Relaxed structures: Fm-3m Pt(111) on Fm-3m Na2Se(111)

3 cells of Pt(111) on 1 of Na2Se(111), with [11-2] along [10-1]; the film is strained by −1.2% and −1.2% in the plane and +1.8% along its normal. The learned potential PET-MAD placed the film on the substrate, for up to three pairs of terminations. DFT then relaxed up to 6 Å on each side of the interface, with the rest of the substrate held and the rest of the film rigid, and the same atoms of each slab alone.

The interface (Na10Pt18Se5), relaxed in r2SCAN+rVV10:
33
Lattice="4.7628 0 0 -2.3814 4.1247 0 0 0 44.8" pbc="T T F"
Na 2.386 1.377 7.032
Se 0.006 2.751 7.904
Na 0.01 0.006 8.926
Na -0.005 2.747 10.852
Se 0 0 11.827
Na 2.381 1.375 12.799
Na 0 0 14.744
Se 2.381 1.375 15.716
Na 0 2.75 16.688
Na 2.381 1.375 18.633
Se 0 2.75 19.605
Na 4.761 0.001 20.51
Na -0.002 2.729 22.559
Se 2.377 4.112 23.381
Na 2.385 1.328 23.876
Pt -0.074 0.241 26.05
Pt -0.074 2.994 26.227
Pt 2.308 1.624 26.46
Pt 1.528 0.172 28.592
Pt -0.799 1.556 28.573
Pt 1.527 2.978 28.612
Pt 3.17 0.196 30.889
Pt 0.781 1.564 30.883
Pt -1.596 2.942 30.872
Pt 0.016 0.2 33.164
Pt 2.398 1.575 33.164
Pt 0.016 2.95 33.164
Pt 1.604 0.198 35.455
Pt -0.778 1.573 35.455
Pt 1.604 2.948 35.455
Pt 3.189 0.2 37.785
Pt 0.808 1.575 37.785
Pt -1.574 2.95 37.785

The strained slab of Fm-3m Pt(111) alone (Pt18), relaxed in r2SCAN+rVV10:
18
Lattice="4.7628 0 0 -2.3814 4.1247 0 0 0 25.6" pbc="T T F"
Pt -0.007 0.12 7.066
Pt 2.374 1.495 7.066
Pt -0.007 2.87 7.066
Pt 1.591 0.114 9.38
Pt -0.791 1.489 9.38
Pt 1.591 2.864 9.38
Pt 3.207 0.137 11.664
Pt 0.825 1.512 11.664
Pt -1.556 2.886 11.664
Pt 0.051 0.15 13.944
Pt 2.432 1.525 13.944
Pt 0.051 2.9 13.944
Pt 1.638 0.148 16.235
Pt -0.743 1.523 16.235
Pt 1.638 2.898 16.235
Pt 3.224 0.151 18.565
Pt 0.842 1.526 18.565
Pt -1.539 2.901 18.565
